Relaxed point defects in Be2Ge2AsP3 (C2)

Each is one defect in a periodic cell, named by the atoms that it adds and removes. Nearby atoms may have rearranged, and its site needn't be the most stable one. Unless it was free, the lattice is the bulk crystal's, which may come from another functional.

Si in place of one P atom (As16Be32Ge32P47Si, charge -1), relaxed in r2SCAN:
128
Lattice="4.6647 10.4694 -9.3875 -4.6647 10.4694 9.3875 9.4062 10.4694 4.6832" pbc="T T T"
Ge 5.275 13.134 -7.545
P 3.495 9.347 -7.035
Si 5.766 11.809 -5.664
Be 4.091 10.443 -5.287
As 2.333 6.423 -4.696
As 8.193 14.257 -4.7
Be 6.4 13.129 -4.024
P 4.719 9.193 -3.641
P 4.737 14.446 -3.633
P 10.601 17.051 -3.647
Ge 2.935 7.911 -2.893
Ge 2.929 13.153 -2.921
Ge 8.799 15.767 -2.932
P 7.035 17.189 -2.358
P 7.045 11.963 -2.328
P 1.169 14.577 -2.348
Ge 5.28 10.539 -1.807
Ge 5.259 15.778 -1.798
Ge 11.153 18.385 -1.816
P 3.465 6.576 -1.054
P 3.472 11.82 -1.071
P 9.339 14.438 -1.074
P 3.466 17.06 -1.054
P 9.345 19.668 -1.071
Be 1.81 5.243 -0.619
Be 1.811 10.483 -0.619
Be 7.684 13.097 -0.608
Be 1.805 15.722 -0.613
Be 7.682 18.333 -0.628
As 0.008 1.207 0.013
As 5.863 9.037 -0.01
As 5.867 14.273 -0.013
As -0.001 16.898 0.008
As 5.873 19.503 -0.009
As 11.713 22.116 -0.01
Be 4.059 7.857 0.611
Be 4.059 13.096 0.602
Be 9.931 15.714 0.595
Be 4.06 18.33 0.606
Be 9.915 20.951 0.604
P 2.384 3.968 1.035
P 2.398 9.201 1.049
P 8.27 11.822 1.049
P 8.269 17.053 1.043
P 8.265 22.287 1.046
P 2.401 14.438 1.051
P 2.423 19.668 1.051
Ge 0.596 7.911 1.786
Ge 6.467 10.536 1.777
Ge 0.594 13.156 1.784
Ge 6.465 15.766 1.781
Ge 0.606 18.416 1.784
Ge 6.461 21.012 1.778
P 4.701 6.716 2.345
P 4.702 11.957 2.339
P 10.568 14.573 2.329
P 4.707 17.191 2.341
P 10.573 19.807 2.333
P 4.71 22.412 2.331
Ge 2.938 5.28 2.884
Ge 2.941 10.533 2.896
Ge 8.816 13.138 2.901
Ge 2.936 15.779 2.897
Ge 8.811 18.387 2.892
Ge 2.91 21.035 2.9
Ge 8.813 23.623 2.888
P 1.142 6.578 3.631
P 7.01 9.208 3.628
P 1.137 11.819 3.63
P 7.009 14.433 3.625
P 1.134 17.064 3.628
P 7.006 19.67 3.622
P 7.007 24.903 3.625
Be -0.523 5.238 4.069
Be 5.353 7.862 4.072
Be -0.522 10.477 4.077
Be 5.347 13.097 4.075
Be -0.521 15.719 4.077
Be 5.348 18.331 4.078
Be 5.343 23.56 4.062
As -2.328 6.418 4.694
As 3.541 9.037 4.686
As -2.332 11.653 4.692
As 3.536 14.277 4.684
As 9.402 16.883 4.679
As 3.55 19.505 4.662
As 9.404 22.124 4.681
Be 1.726 7.862 5.297
Be 7.609 10.49 5.296
Be 1.727 13.101 5.299
Be 7.586 15.715 5.295
Be 1.735 18.346 5.292
Be 7.591 20.949 5.294
Be 7.596 26.186 5.291
P 0.063 9.198 5.748
P 5.94 11.822 5.745
P 0.068 14.441 5.748
P 5.935 17.054 5.74
P 5.931 22.287 5.739
Ge -1.747 7.92 6.486
Ge 4.135 10.539 6.476
Ge -1.737 13.154 6.482
Ge 4.13 15.776 6.476
Ge 4.118 21 6.458
P 2.371 11.959 7.034
P 8.241 14.582 7.007
P 2.368 17.199 7.03
P 8.241 19.804 7.026
P 8.238 25.044 7.027
Ge 0.608 10.537 7.592
Ge 6.496 13.163 7.587
Ge 0.611 15.774 7.596
Ge 6.476 18.385 7.587
Ge 6.477 23.619 7.584
P -1.196 11.82 8.328
P 4.678 14.438 8.316
P 4.674 19.674 8.312
Be -2.859 10.482 8.784
Be 3.018 13.102 8.766
Be 3.014 18.337 8.767
As 1.205 14.271 9.38
Be -0.611 13.103 10.001
Be 5.263 15.717 9.988
Be 5.26 20.949 9.985
P 3.605 17.059 10.437
Ge 1.801 15.772 11.169
P 5.905 19.819 11.724
Ge 4.15 18.392 12.285

Si in place of one P atom (As16Be32Ge32P47Si, atomic moments summing to 0.6 μB), relaxed in r2SCAN:
128
Lattice="4.6647 10.4694 -9.3875 -4.6647 10.4694 9.3875 9.4062 10.4694 4.6832" pbc="T T T"
P 3.512 9.354 -7.042
Si 5.802 11.865 -5.684
Be 4.065 10.409 -5.26
As 2.338 6.424 -4.699
As 8.185 14.25 -4.714
Be 6.373 13.136 -3.976
P 10.597 17.051 -3.65
P 4.745 9.199 -3.63
P 4.729 14.468 -3.622
Ge 2.932 7.909 -2.898
Ge 2.926 13.172 -2.899
Ge 8.787 15.761 -2.926
P 1.179 9.347 -2.351
P 7.037 17.195 -2.359
P 7.049 11.963 -2.313
Ge 5.279 10.545 -1.786
Ge 5.261 15.791 -1.785
Ge 11.149 18.385 -1.811
P 3.471 6.583 -1.055
P 3.472 11.829 -1.063
P 9.342 14.441 -1.074
P 3.464 17.065 -1.056
P 9.351 19.68 -1.077
Be 1.808 5.249 -0.623
Be 1.814 10.488 -0.615
Be 7.687 13.104 -0.598
Be 1.806 15.724 -0.61
Be 7.688 18.336 -0.629
As 0.004 1.205 -0.006
As 5.867 9.035 -0.003
As 0 11.657 -0.002
As 5.871 14.281 -0.009
As 5.878 19.507 -0.015
As 11.738 22.159 -0.018
Be 4.058 7.861 0.613
Be 4.063 13.104 0.607
Be 9.928 15.716 0.596
Be 4.069 18.326 0.603
Be 9.929 20.947 0.6
P 2.389 3.972 1.03
P 2.401 9.207 1.05
P 8.274 17.062 1.041
P 2.423 19.658 1.035
P 8.277 22.299 1.042
P 8.271 11.824 1.051
P 2.403 14.442 1.052
Ge 0.586 2.684 1.802
Ge 0.597 7.92 1.784
Ge 6.468 10.538 1.781
Ge 0.598 13.157 1.785
Ge 6.469 15.773 1.782
Ge 0.612 18.396 1.779
Ge 6.465 21.004 1.774
P 4.7 6.718 2.345
P 4.704 11.96 2.338
P 10.573 14.578 2.327
P 4.71 17.195 2.341
P 4.699 22.41 2.332
P 10.566 25.056 2.34
Ge 2.93 5.287 2.881
Ge 2.942 10.539 2.896
Ge 8.814 13.149 2.892
Ge 2.942 15.777 2.896
Ge 8.815 18.393 2.888
Ge 2.907 20.994 2.89
Ge 8.809 23.626 2.894
P 1.138 6.586 3.628
P 7.007 9.207 3.63
P 1.138 11.823 3.631
P 7.012 14.442 3.623
P 1.138 17.061 3.63
P 7.013 19.677 3.62
P 6.996 24.904 3.627
Be -0.524 5.247 4.068
Be 5.348 7.864 4.073
Be -0.52 10.48 4.075
Be 5.349 13.105 4.069
Be -0.518 15.715 4.074
Be 5.358 18.331 4.074
Be 5.338 23.55 4.063
As -2.331 6.423 4.692
As 3.539 9.042 4.685
As 3.538 14.278 4.683
As 9.407 16.895 4.675
As 3.557 19.5 4.669
As 9.398 27.363 4.685
Be 1.727 7.865 5.296
Be 7.603 10.494 5.292
Be 1.727 13.104 5.298
Be 7.586 15.729 5.285
Be 1.745 18.334 5.295
Be 7.595 20.951 5.293
Be 7.59 26.182 5.293
P 0.067 9.203 5.745
P 5.94 11.83 5.737
P 0.066 14.441 5.746
P 5.936 17.061 5.738
P 5.933 22.287 5.739
Ge -1.742 7.924 6.482
Ge 4.135 10.547 6.468
Ge -1.739 13.153 6.476
Ge 4.131 15.779 6.471
Ge 4.124 21.003 6.463
P 2.371 11.962 7.03
P 8.236 14.602 7.002
P 2.368 17.194 7.034
P 8.24 19.809 7.025
P 8.239 25.044 7.025
Ge 0.608 10.54 7.589
Ge 6.485 13.181 7.567
Ge 0.61 15.768 7.596
Ge 6.476 18.39 7.585
Ge 6.479 23.62 7.583
P -1.198 11.82 8.323
P 4.672 14.446 8.315
P 4.672 19.676 8.315
Be -2.859 10.481 8.776
Be 3.016 13.103 8.762
Be 3.015 18.335 8.766
As 1.201 14.266 9.384
As 7.074 22.121 9.372
Be -0.617 13.094 9.998
Be 5.262 15.719 9.986
Be 5.26 20.951 9.985
P 3.604 17.058 10.436
Ge 1.798 15.771 11.167
P 5.904 19.816 11.72
Ge 4.146 18.392 12.282
